Relaxed surfaces of Cu3PO4 (P-3m1)

Miller indices refer to the conventional cell with roughly a = 6.3 Å, c = 5.2 Å. A slab's termination, or an adsorbate's site, needn't be the most stable one. Unless it was free, the lattice is the bulk crystal's, which may come from another functional.

A (11-20) slab (24 Cu, 32 O and 8 P atoms), relaxed in r2SCAN:
64
Lattice="5.2723 0 0 0 10.9263 0 0 0 27.3906" pbc="T T F"
O 3.355 1.121 7.883
O 1.918 9.806 7.883
Cu 1.222 0.666 8.04
Cu 4.05 10.26 8.04
O 0.273 2.292 8.264
O 4.999 8.635 8.264
P 4.112 2.031 8.844
P 1.16 8.895 8.844
O 3.386 3.367 9.023
O 1.886 7.559 9.023
Cu 1.195 3.544 9.333
Cu 4.078 7.382 9.333
Cu 4.049 4.854 9.993
Cu 1.223 6.072 9.993
O 4.273 1.305 10.232
O 1 9.622 10.232
Cu 1.323 0.549 10.88
Cu 3.949 10.378 10.88
O 1.511 4.467 10.977
O 3.761 6.459 10.977
O 1.592 2.169 11.967
O 3.68 8.757 11.967
Cu 3.927 1.601 12.128
Cu 1.345 9.325 12.128
P 1.061 3.615 12.194
P 4.212 7.312 12.194
O 4.817 3.628 12.395
O 0.455 7.298 12.395
Cu 1.175 0.644 13.398
O 1.791 4.229 13.416
O 3.482 6.697 13.416
Cu 4.098 10.282 13.398
O 3.482 1.234 13.975
Cu 4.098 4.819 13.993
Cu 1.175 6.107 13.993
O 1.791 9.692 13.975
O 0.455 1.835 14.996
O 4.817 9.091 14.996
P 4.212 1.848 15.197
P 1.061 9.078 15.197
Cu 1.345 3.862 15.262
Cu 3.927 7.064 15.262
O 3.68 3.294 15.423
O 1.592 7.632 15.423
O 3.761 0.996 16.413
O 1.511 9.931 16.413
Cu 3.949 4.915 16.51
Cu 1.323 6.012 16.51
O 1 4.158 17.159
O 4.273 6.768 17.159
Cu 1.223 0.609 17.398
Cu 4.049 10.318 17.398
Cu 4.078 1.919 18.057
Cu 1.195 9.008 18.057
O 1.886 2.096 18.367
O 3.386 8.831 18.367
P 1.16 3.432 18.547
P 4.112 7.495 18.547
O 4.999 3.172 19.126
O 0.273 7.755 19.126
Cu 4.05 4.797 19.35
Cu 1.222 6.129 19.35
O 1.918 4.343 19.508
O 3.355 6.584 19.508

A (21-30) slab (36 Cu, 48 O and 12 P atoms), relaxed in r2SCAN with the first 40 atoms held:
96
Lattice="5.2723 0 0 0 16.6902 0 0 0 28.4592" pbc="T T F"
O 1.582 14.086 11.748
O 3.69 7.404 11.766
Cu 4.037 13.35 11.89
O 3.69 1.914 12.146
O 1.582 5.239 12.183
Cu 1.235 10.493 12.44
O 3.69 9.757 12.581
O 1.582 16.439 12.563
Cu 1.235 1.668 12.855
O 0.523 8.345 12.853
P 4.258 8.345 12.853
Cu 4.037 0.24 13.13
Cu 1.235 12.874 13.265
P 1.014 4.769 13.541
O 4.75 4.769 13.541
Cu 4.037 11.445 13.54
O 1.582 3.357 13.813
O 3.69 13.365 13.831
Cu 4.037 2.621 13.955
O 3.69 7.875 14.211
O 1.582 11.2 14.248
Cu 1.235 16.454 14.505
O 1.582 5.71 14.628
O 3.69 15.717 14.646
Cu 1.235 7.629 14.92
O 0.523 14.306 14.918
P 4.258 14.306 14.918
Cu 4.037 6.2 15.195
Cu 1.235 2.145 15.33
Cu 4.037 0.716 15.604
P 1.014 10.729 15.606
O 4.75 10.729 15.606
O 3.69 2.635 15.896
O 1.582 9.318 15.878
Cu 4.037 8.582 16.02
O 1.582 0.471 16.313
O 3.69 13.835 16.276
Cu 1.235 5.724 16.569
O 3.69 4.988 16.711
O 1.582 11.67 16.693
O 3.512 12.297 7.856
O 0.457 13.419 7.922
Cu 1.366 11.765 8.025
O 2.031 9.986 8.19
Cu 4.139 10.534 8.284
P 4.36 13.295 8.644
O 5.076 8.966 8.748
O 3.728 14.695 8.698
Cu 1.809 14.399 8.775
P 1.235 9.296 9.303
Cu 3.762 16.473 9.385
O 1.902 7.99 9.726
O 3.025 1.481 9.758
Cu 0.844 1.02 9.952
Cu 4.088 7.992 10.012
O 4.592 12.765 10.105
O 1.289 15.899 10.113
O 5.223 2.629 10.152
O 1.09 10.3 10.506
O 3.13 3.862 10.595
P 3.749 2.471 10.674
Cu 0.96 4.044 10.838
Cu 1.569 12.3 10.753
Cu 1.235 6.734 11.013
Cu 4.019 11.04 11.044
Cu 3.917 5.511 11.287
P 0.919 15.465 11.548
O 4.684 15.399 11.779
O 0.588 3.676 16.681
P 4.354 3.61 16.912
Cu 1.355 13.564 17.172
Cu 1.253 8.034 17.415
Cu 4.037 12.341 17.446
Cu 4.313 15.03 17.621
Cu 3.703 6.774 17.707
P 1.524 16.604 17.785
O 2.142 15.213 17.865
O 4.182 8.775 17.953
O 3.983 3.175 18.346
O 0.049 16.446 18.307
O 0.68 6.31 18.354
Cu 1.184 11.082 18.448
Cu 4.428 1.364 18.508
O 2.247 0.904 18.701
O 3.37 11.084 18.733
Cu 1.51 2.601 19.074
P 4.038 9.779 19.156
Cu 3.463 4.675 19.685
O 0.197 10.108 19.712
O 1.544 4.38 19.761
P 0.912 5.78 19.815
Cu 1.133 8.541 20.175
O 3.241 9.088 20.269
Cu 3.906 7.31 20.434
O 4.816 5.656 20.537
O 1.76 6.777 20.603

A (21-30) slab (54 Cu, 72 O and 18 P atoms), relaxed in r2SCAN with the first 40 atoms held:
144
Lattice="5.2723 0 0 0 16.6902 0 0 0 34.6539" pbc="T T F"
Cu 1.235 7.629 14.92
O 0.523 14.306 14.918
P 4.258 14.306 14.918
Cu 4.037 6.2 15.195
Cu 1.235 2.145 15.33
Cu 4.037 0.716 15.604
P 1.014 10.729 15.606
O 4.75 10.729 15.606
O 3.69 2.635 15.896
O 1.582 9.318 15.878
Cu 4.037 8.582 16.02
O 1.582 0.471 16.313
O 3.69 13.835 16.276
Cu 1.235 5.724 16.569
O 3.69 4.988 16.711
O 1.582 11.67 16.693
O 0.523 3.576 16.983
P 4.258 3.576 16.983
Cu 1.235 13.59 16.985
Cu 4.037 12.161 17.259
Cu 1.235 8.105 17.394
P 1.014 0 17.671
O 4.75 0 17.671
Cu 4.037 6.677 17.669
O 1.582 15.279 17.943
O 3.69 8.596 17.961
Cu 4.037 14.543 18.084
O 3.69 3.106 18.341
O 1.582 6.431 18.378
Cu 1.235 11.685 18.634
O 1.582 0.941 18.758
O 3.69 10.949 18.776
Cu 1.235 2.861 19.049
O 0.523 9.537 19.048
P 4.258 9.537 19.048
Cu 4.037 1.432 19.324
Cu 1.235 14.066 19.459
P 1.014 5.961 19.736
O 4.75 5.961 19.736
Cu 4.037 12.637 19.734
O 3.635 12.279 7.928
Cu 1.48 11.743 8.03
O 0.581 13.406 7.955
O 2.153 9.963 8.17
Cu 4.269 10.508 8.34
P 4.49 13.293 8.688
O 3.855 14.694 8.722
O 5.211 8.933 8.799
Cu 1.93 14.428 8.77
P 1.388 9.27 9.301
Cu 3.878 16.484 9.365
O 3.148 1.488 9.741
O 2.084 7.97 9.709
Cu 0.962 1.035 9.933
O 0.077 2.694 9.946
Cu 4.275 7.902 10.075
O 4.731 12.793 10.157
O 1.409 15.899 10.153
O 3.2 3.881 10.51
O 1.276 10.259 10.513
P 3.914 2.524 10.57
Cu 1.022 4.082 10.804
Cu 1.698 12.219 10.789
Cu 1.356 6.742 10.953
Cu 4.175 11.082 11.065
Cu 3.918 5.489 11.217
P 1.094 15.429 11.589
O 3.861 7.297 11.838
O 1.747 14.022 11.753
Cu 4.081 13.398 11.922
O 4.869 15.379 11.88
O 4.038 2.046 12.043
O 1.41 5.317 12.212
O 3.713 9.729 12.467
Cu 1.361 10.357 12.466
O 1.795 16.403 12.585
Cu 1.341 1.577 12.928
P 4.3 8.34 12.898
O 0.545 8.423 13.038
Cu 4.175 0.315 13.082
Cu 1.298 12.819 13.234
Cu 4.007 11.409 13.543
P 0.965 4.774 13.595
O 1.564 3.339 13.744
O 4.721 4.743 13.749
Cu 3.987 2.655 13.923
O 3.682 13.338 13.854
O 3.621 7.928 14.22
O 1.59 11.189 14.243
Cu 1.357 16.356 14.534
O 1.638 5.673 14.653
O 3.702 15.723 14.65
O 1.57 4.544 20.004
O 3.634 14.593 20.001
Cu 3.915 3.911 20.12
O 3.682 9.078 20.411
O 1.651 12.339 20.434
Cu 1.285 0.922 20.731
O 1.591 6.929 20.8
O 3.709 0.238 20.91
O 0.552 15.524 20.905
Cu 1.266 8.857 21.111
P 4.307 15.493 21.059
Cu 3.974 7.448 21.42
Cu 1.097 3.262 21.572
O 4.727 11.843 21.616
Cu 3.931 2 21.726
P 0.972 11.926 21.756
O 3.478 3.863 22.069
Cu 3.912 9.91 22.188
O 1.559 10.538 22.186
O 3.862 14.95 22.442
O 1.235 1.531 22.61
Cu 1.192 6.868 22.732
O 0.403 4.887 22.774
O 1.411 12.97 22.816
O 3.525 6.245 22.901
P 4.178 4.838 23.065
Cu 1.355 14.778 23.437
Cu 1.097 9.185 23.589
Cu 3.916 13.525 23.701
Cu 4.25 16.185 23.85
Cu 3.575 8.048 23.864
P 1.358 1.052 24.084
O 3.996 10.008 24.141
O 2.072 16.386 24.144
O 3.863 4.368 24.5
O 0.541 7.473 24.497
Cu 0.997 12.364 24.579
O 5.196 0.882 24.708
Cu 4.31 2.541 24.72
O 2.125 2.089 24.913
O 3.188 12.297 24.944
Cu 1.395 3.783 25.289
P 3.884 10.997 25.353
O 1.417 5.573 25.932
Cu 3.342 5.838 25.884
O 0.061 11.334 25.855
P 0.783 6.974 25.966
Cu 1.004 9.758 26.314
O 3.119 10.304 26.484
Cu 3.792 8.524 26.624
O 4.691 6.861 26.699
O 1.638 7.988 26.726

A (01-12) slab (30 Cu, 40 O and 10 P atoms), relaxed in r2SCAN with the first 32 atoms held:
80
Lattice="6.3083 0 0 0 12.1318 0 0 0 27.6038" pbc="T T F"
Cu 1.26 3.39 11.818
Cu 5.048 3.39 11.818
P 0 8.303 11.945
Cu 3.154 8.729 11.986
O 0 1.909 12.148
O 1.245 9.198 12.145
O 5.063 9.198 12.145
O 3.154 6.45 12.294
O 3.154 2.715 12.936
O 0 7.256 13.082
O 1.245 12.099 13.085
O 5.063 12.099 13.085
Cu 3.154 0.436 13.244
P 0 0.862 13.284
Cu 1.26 5.775 13.411
Cu 5.048 5.775 13.411
Cu 1.894 10.602 14.193
Cu 4.414 10.602 14.193
P 3.154 3.383 14.32
Cu 0 3.809 14.36
O 1.909 4.277 14.519
O 4.399 4.277 14.519
O 3.154 9.121 14.522
O 0 1.529 14.668
O 0 9.927 15.31
O 3.154 2.335 15.456
O 1.909 7.179 15.459
O 4.399 7.179 15.459
Cu 0 7.647 15.618
P 3.154 8.073 15.658
Cu 1.894 0.854 15.785
Cu 4.414 0.854 15.785
O 0 11.456 7.271
Cu 1.572 0.286 7.498
Cu 4.737 0.286 7.498
O 3.154 1.115 7.962
O 1.266 9.483 8.123
O 5.042 9.483 8.123
Cu 3.154 9.971 8.301
P 0 10.333 8.396
Cu 1.877 8.201 9.486
Cu 4.431 8.201 9.486
P 3.154 1.247 9.564
Cu 0 1.759 9.762
O 3.154 6.791 9.759
O 0 10.918 9.801
O 1.875 1.967 9.944
O 4.434 1.967 9.944
O 3.154 11.93 10.143
O 0 7.64 10.556
O 1.892 4.899 10.73
O 4.417 4.899 10.73
Cu 0 5.319 10.929
P 3.154 5.761 10.916
Cu 1.89 10.643 10.933
Cu 4.418 10.643 10.933
Cu 1.264 5.733 16.671
Cu 5.044 5.733 16.671
P 0 10.616 16.688
Cu 3.154 11.058 16.675
O 1.263 11.478 16.873
O 5.046 11.478 16.873
O 3.154 8.737 17.048
O 0 4.447 17.461
O 1.28 2.278 17.66
O 5.029 2.278 17.66
Cu 3.154 2.486 17.842
O 3.154 5.458 17.803
O 0 9.586 17.845
P 0 2.998 18.04
Cu 1.277 8.176 18.118
Cu 5.031 8.176 18.118
P 3.154 6.044 19.208
Cu 0 6.406 19.303
O 1.888 6.893 19.48
O 4.42 6.893 19.48
O 0 3.13 19.642
Cu 1.583 3.959 20.106
Cu 4.726 3.959 20.106
O 3.154 4.921 20.333

A (01-12) slab (48 Cu, 64 O and 16 P atoms), relaxed in r2SCAN with the first 30 atoms held:
128
Lattice="6.3083 0 0 0 12.1318 0 0 0 34.7265" pbc="T T F"
O 3.154 2.335 15.456
O 1.909 7.179 15.459
O 4.399 7.179 15.459
Cu 0 7.647 15.618
P 3.154 8.073 15.658
Cu 1.894 0.854 15.785
Cu 4.414 0.854 15.785
Cu 1.26 5.682 16.567
Cu 5.048 5.682 16.567
P 0 10.595 16.694
Cu 3.154 11.021 16.734
O 0 4.201 16.896
O 1.245 11.489 16.893
O 5.063 11.489 16.893
O 3.154 8.741 17.042
O 3.154 5.007 17.684
O 1.245 2.259 17.833
O 5.063 2.259 17.833
O 0 9.547 17.83
Cu 3.154 2.727 17.993
P 0 3.153 18.033
Cu 1.26 8.066 18.16
Cu 5.048 8.066 18.16
Cu 1.894 0.761 18.941
Cu 4.414 0.761 18.941
P 3.154 5.674 19.068
Cu 0 6.1 19.108
O 1.909 6.569 19.267
O 4.399 6.569 19.267
O 3.154 11.412 19.27
O 0 11.476 7.249
Cu 1.573 0.309 7.46
Cu 4.735 0.309 7.46
O 3.154 1.15 7.925
O 1.265 9.512 8.13
O 5.043 9.512 8.13
Cu 3.154 9.957 8.281
P 0 10.366 8.389
P 3.154 1.253 9.526
Cu 1.874 8.233 9.524
Cu 4.434 8.233 9.524
Cu 0 1.773 9.751
O 3.154 6.81 9.776
O 0 10.978 9.783
O 1.876 1.973 9.924
O 4.432 1.973 9.924
O 3.154 11.932 10.077
O 0 7.724 10.568
O 1.894 4.93 10.782
O 4.414 4.93 10.782
P 3.154 5.8 10.948
Cu 1.891 10.689 10.934
Cu 4.417 10.689 10.934
Cu 0 5.294 11.061
Cu 1.315 3.317 11.733
Cu 4.993 3.317 11.733
P 0 8.38 11.961
Cu 3.154 8.766 11.992
O 1.249 9.271 12.158
O 5.059 9.271 12.158
O 0 1.954 12.258
O 3.154 6.522 12.314
O 3.154 2.655 12.936
O 1.251 12.079 13.021
O 5.057 12.079 13.021
O 0 7.327 13.089
Cu 3.154 0.415 13.259
P 0 0.822 13.297
Cu 1.278 5.848 13.432
Cu 5.03 5.848 13.432
Cu 1.886 10.599 14.182
Cu 4.423 10.599 14.182
P 3.154 3.364 14.299
Cu 0 3.882 14.301
O 1.908 4.264 14.473
O 4.4 4.264 14.473
O 3.154 9.119 14.522
O 0 1.379 14.725
O 0 9.926 15.308
O 0 3.822 19.418
O 0 0.237 20.001
O 3.154 4.628 20.204
O 1.908 9.483 20.253
O 4.4 9.483 20.253
Cu 0 9.865 20.425
P 3.154 10.384 20.427
Cu 1.886 3.149 20.545
Cu 4.423 3.149 20.545
Cu 1.278 7.899 21.295
Cu 5.03 7.899 21.295
P 0 0.794 21.429
Cu 3.154 1.2 21.467
O 0 6.421 21.637
O 1.251 1.669 21.705
O 5.057 1.669 21.705
O 3.154 11.093 21.79
O 3.154 7.226 22.412
O 0 11.794 22.468
O 1.249 4.477 22.569
O 5.059 4.477 22.569
Cu 3.154 4.982 22.735
P 0 5.368 22.766
Cu 1.315 10.431 22.993
Cu 4.993 10.431 22.993
Cu 0 8.454 23.666
Cu 1.891 3.058 23.792
Cu 4.417 3.058 23.792
P 3.154 7.948 23.778
O 1.894 8.818 23.945
O 4.414 8.818 23.945
O 0 6.024 24.158
O 3.154 1.816 24.65
O 1.876 11.774 24.802
O 4.432 11.774 24.802
O 0 2.77 24.944
O 3.154 6.937 24.951
Cu 0 11.975 24.976
P 3.154 0.363 25.201
Cu 1.874 5.515 25.203
Cu 4.434 5.515 25.203
P 0 3.381 26.337
Cu 3.154 3.791 26.445
O 1.265 4.235 26.597
O 5.043 4.235 26.597
O 3.154 0.466 26.802
Cu 1.573 1.306 27.267
Cu 4.735 1.306 27.267
O 0 2.271 27.478

A (10-12) slab (30 Cu, 40 O and 10 P atoms), relaxed in r2SCAN with the first 42 atoms held:
80
Lattice="6.3083 0 0 0 12.1318 0 0 0 27.9031" pbc="T T F"
Cu 1.26 4.701 11.336
Cu 5.048 4.701 11.336
O 1.245 11.183 11.336
O 5.063 11.183 11.336
O 3.154 5.996 11.502
O 0 8.09 11.652
O 1.909 2.902 11.818
O 4.399 2.902 11.818
Cu 1.894 9.384 11.819
Cu 4.414 9.384 11.819
Cu 0 2.735 12.284
P 3.154 2.502 12.642
O 3.154 0.96 12.755
O 3.154 8.205 12.773
P 3.154 6.663 12.886
Cu 0 6.43 13.245
O 1.909 6.263 13.71
O 4.399 6.263 13.71
Cu 1.894 11.912 13.71
Cu 4.414 11.912 13.71
O 0 1.075 13.877
O 3.154 3.17 14.026
Cu 1.26 4.464 14.193
Cu 5.048 4.464 14.193
O 1.245 10.114 14.193
O 5.063 10.114 14.193
Cu 3.154 9.947 14.658
P 0 9.713 15.017
O 0 3.285 15.148
O 0 8.172 15.13
P 0 1.743 15.261
Cu 3.154 1.51 15.619
O 1.245 1.343 16.085
O 5.063 1.343 16.085
Cu 1.26 6.992 16.084
Cu 5.048 6.992 16.084
O 3.154 8.287 16.251
O 0 10.381 16.401
O 1.909 5.193 16.567
O 4.399 5.193 16.567
Cu 1.894 11.676 16.567
Cu 4.414 11.676 16.567
O 1.861 11.978 6.09
O 4.448 11.978 6.09
Cu 0 11.975 6.265
P 3.154 11.82 6.858
O 3.154 10.432 7.592
O 3.154 0.848 7.989
Cu 1.891 9.669 8.828
Cu 4.418 9.669 8.828
Cu 1.612 0.871 8.987
Cu 4.696 0.871 8.987
O 0 10.416 9.267
O 1.267 7.795 9.462
O 5.041 7.795 9.462
Cu 3.154 7.756 9.889
O 0 0.743 9.955
P 0 7.407 10.261
O 0 5.859 10.408
P 0 11.374 10.454
Cu 3.154 11.204 10.607
Cu 0 5.173 17.296
P 3.154 5.003 17.449
O 3.154 10.518 17.495
P 3.154 8.97 17.642
O 3.154 3.501 17.948
Cu 0 8.62 18.014
O 1.887 8.581 18.441
O 4.421 8.581 18.441
O 3.154 5.961 18.636
Cu 1.542 3.374 18.916
Cu 4.766 3.374 18.916
Cu 1.263 6.707 19.075
Cu 5.045 6.707 19.075
O 0 3.396 19.914
O 0 5.945 20.311
P 0 4.557 21.045
Cu 3.154 4.402 21.638
O 1.294 4.399 21.813
O 5.015 4.399 21.813

A (11-22) slab (36 Cu, 48 O and 12 P atoms), relaxed in r2SCAN with the first 44 atoms held:
96
Lattice="8.2214 0 0 0 10.9263 0 0 0 28.5786" pbc="T T F"
Cu 4.517 4.736 11.522
O 0.511 4.361 11.671
O 7.097 7.284 11.656
P 7.413 3.642 12.033
O 3.327 3.259 12.064
Cu 7.554 9.471 12.203
Cu 3.55 6.918 12.33
P 3.692 1.821 12.5
O 7.777 2.205 12.469
O 2.372 1.102 12.862
O 4.007 9.105 12.877
Cu 6.588 0.728 13.011
Cu 2.583 4.736 13.138
O 6.822 4.361 13.268
O 1.862 6.565 13.288
Cu 6.101 6.191 13.418
Cu 2.096 10.199 13.545
O 4.677 1.821 13.679
O 6.312 9.824 13.694
O 0.907 8.722 14.087
P 4.992 9.105 14.056
Cu 5.134 4.008 14.226
Cu 1.13 1.455 14.353
P 1.271 7.284 14.522
O 5.357 7.668 14.492
O 1.587 3.642 14.9
O 8.173 6.565 14.885
Cu 4.167 6.191 15.034
Cu 0.163 10.199 15.161
O 7.664 1.102 15.311
O 4.402 9.824 15.29
Cu 3.681 0.728 15.44
Cu 7.898 4.736 15.567
O 3.892 4.361 15.716
O 2.257 7.284 15.702
O 6.708 3.259 16.109
P 2.572 3.642 16.079
Cu 2.714 9.471 16.249
Cu 6.931 6.918 16.376
P 7.073 1.821 16.545
O 2.937 2.205 16.515
O 5.753 1.102 16.908
O 7.388 9.105 16.922
Cu 1.747 0.728 17.057
O 0.243 0.903 7.023
Cu 0.731 10.195 7.709
O 7.618 3.177 7.791
P 0.052 1.875 8.177
O 1.319 8.656 8.571
Cu 0.019 7.333 8.717
O 1.484 2.208 8.823
Cu 7.326 4.709 8.782
O 7.458 1.133 9.314
O 6.721 6.423 9.254
Cu 2.366 0.696 9.469
Cu 6.859 10.206 9.531
O 5.808 8.646 9.935
O 3.014 9.915 9.948
P 1.818 8.964 10.05
Cu 1.248 3.46 10.187
Cu 5.931 1.426 10.424
P 6.129 7.226 10.47
O 2.141 7.633 10.697
O 4.813 6.523 10.841
O 0.687 9.714 10.824
O 6.387 3.633 10.904
Cu 1.025 6.114 11.01
Cu 4.882 10.073 11.022
O 4.257 1.106 11.253
Cu 0.404 0.673 11.478
Cu 5.86 4.79 17.1
O 2.006 4.358 17.326
Cu 1.382 6.316 17.557
Cu 5.238 10.275 17.568
O 8.099 1.83 17.675
O 1.451 9.866 17.737
O 5.577 6.675 17.755
O 4.123 8.756 17.881
P 0.135 9.163 18.109
Cu 0.332 4.037 18.155
Cu 5.016 2.003 18.392
P 4.446 7.426 18.529
O 3.25 6.475 18.631
O 0.455 7.743 18.644
Cu 7.626 6.184 19.047
Cu 3.898 4.768 19.11
O 7.027 4.331 19.265
O 7.764 9.967 19.325
Cu 7.159 0.754 19.797
O 4.78 3.255 19.755
Cu 6.244 9.057 19.861
O 4.944 7.733 20.008
P 6.211 3.588 20.401
O 6.868 2.286 20.787
Cu 5.533 6.194 20.87
O 6.021 4.56 21.556

A (11-22) slab (54 Cu, 72 O and 18 P atoms), relaxed in r2SCAN with the first 42 atoms held:
144
Lattice="8.2214 0 0 0 10.9263 0 0 0 34.6468" pbc="T T F"
O 1.587 3.642 14.9
O 8.173 6.565 14.885
Cu 4.167 6.191 15.034
Cu 0.163 10.199 15.161
O 7.664 1.102 15.311
O 4.402 9.824 15.29
Cu 3.681 0.728 15.44
Cu 7.898 4.736 15.567
O 3.892 4.361 15.716
O 2.257 7.284 15.702
O 6.708 3.259 16.109
P 2.572 3.642 16.079
Cu 2.714 9.471 16.249
Cu 6.931 6.918 16.376
P 7.073 1.821 16.545
O 2.937 2.205 16.515
O 5.753 1.102 16.908
O 7.388 9.105 16.922
Cu 1.747 0.728 17.057
Cu 5.964 4.736 17.184
O 1.981 4.361 17.313
O 5.243 6.565 17.334
Cu 1.261 6.191 17.463
Cu 5.478 10.199 17.59
O 8.058 1.821 17.724
O 1.472 9.824 17.739
O 4.288 8.722 18.132
P 0.152 9.105 18.102
Cu 0.294 4.008 18.271
Cu 4.511 1.455 18.398
O 0.516 7.668 18.538
P 4.652 7.284 18.568
O 4.968 3.642 18.945
O 3.333 6.565 18.93
Cu 7.548 6.191 19.079
Cu 3.544 10.199 19.206
O 7.783 9.824 19.336
O 2.823 1.102 19.356
Cu 7.062 0.728 19.486
Cu 3.057 4.736 19.613
O 5.638 7.284 19.747
O 7.273 4.361 19.762
O 0.17 0.816 6.982
O 7.491 3.073 7.733
Cu 0.692 10.126 7.687
P 8.178 1.79 8.131
O 1.297 8.61 8.58
Cu 7.212 4.631 8.669
Cu 8.204 7.302 8.7
O 1.377 2.154 8.778
O 6.687 6.356 9.17
O 7.372 1.037 9.265
Cu 6.746 10.126 9.443
Cu 2.282 0.684 9.495
O 5.701 8.573 9.802
O 2.918 9.906 10.015
Cu 1.101 3.404 10.128
P 1.728 8.947 10.072
P 5.995 7.15 10.34
Cu 5.904 1.343 10.429
O 4.668 6.432 10.622
O 2.047 7.631 10.756
O 0.55 9.675 10.791
Cu 0.965 6.106 11.043
Cu 4.827 10.001 11.026
O 6.241 3.528 11.053
O 4.199 1.11 11.192
Cu 0.349 0.606 11.504
O 0.395 4.363 11.567
Cu 4.54 4.704 11.567
O 6.881 7.206 11.596
O 3.235 3.246 12.043
P 7.351 3.602 12.094
Cu 7.377 9.369 12.129
Cu 3.543 6.905 12.188
P 3.653 1.815 12.452
O 7.835 2.179 12.5
O 2.349 1.056 12.837
O 4.006 9.107 12.874
Cu 6.589 0.72 13.037
Cu 2.614 4.732 13.13
Cu 5.954 6.174 13.243
O 1.898 6.524 13.325
O 6.889 4.342 13.367
O 4.655 1.808 13.616
Cu 2.071 10.191 13.559
O 6.315 9.806 13.699
O 0.917 8.707 14.057
P 4.987 9.091 14.058
Cu 5.156 4.014 14.24
Cu 1.139 1.477 14.362
P 1.275 7.269 14.522
O 5.34 7.656 14.494
P 5.95 3.657 20.125
O 1.884 3.27 20.153
Cu 6.086 9.449 20.285
Cu 2.068 6.912 20.407
P 2.238 1.835 20.589
O 6.308 2.22 20.59
O 0.909 1.121 20.948
O 2.569 9.119 21.031
Cu 5.154 0.735 21.088
O 5.327 4.402 21.321
O 0.336 6.584 21.279
Cu 1.27 4.752 21.404
Cu 4.611 6.195 21.516
Cu 0.635 10.206 21.609
O 3.219 1.819 21.773
O 4.876 9.871 21.81
O 7.611 8.748 22.147
P 3.572 9.111 22.195
Cu 8.069 1.558 22.518
Cu 3.682 4.021 22.459
P 8.095 7.324 22.553
O 3.99 7.681 22.604
O 0.344 3.72 23.051
Cu 2.684 6.222 23.08
O 6.83 6.563 23.079
Cu 6.875 10.32 23.142
O 3.026 9.816 23.455
Cu 2.397 0.926 23.621
Cu 6.26 4.821 23.604
O 0.984 7.398 23.594
O 6.674 1.251 23.855
O 5.178 3.295 23.89
O 2.557 4.494 24.025
Cu 1.321 9.584 24.217
P 1.229 3.776 24.307
Cu 6.124 7.523 24.519
O 4.306 1.02 24.632
P 5.496 1.98 24.575
O 1.524 2.353 24.844
Cu 0.479 0.801 25.203
Cu 4.943 10.243 25.152
O 8.074 9.89 25.382
O 0.538 4.57 25.477
Cu 7.242 3.624 25.947
O 5.847 8.772 25.869
Cu 0.013 6.296 25.978
O 5.928 2.316 26.066
P 7.268 9.137 26.516
O 7.956 7.853 26.914
Cu 6.533 0.8 26.959
O 7.055 10.11 27.665
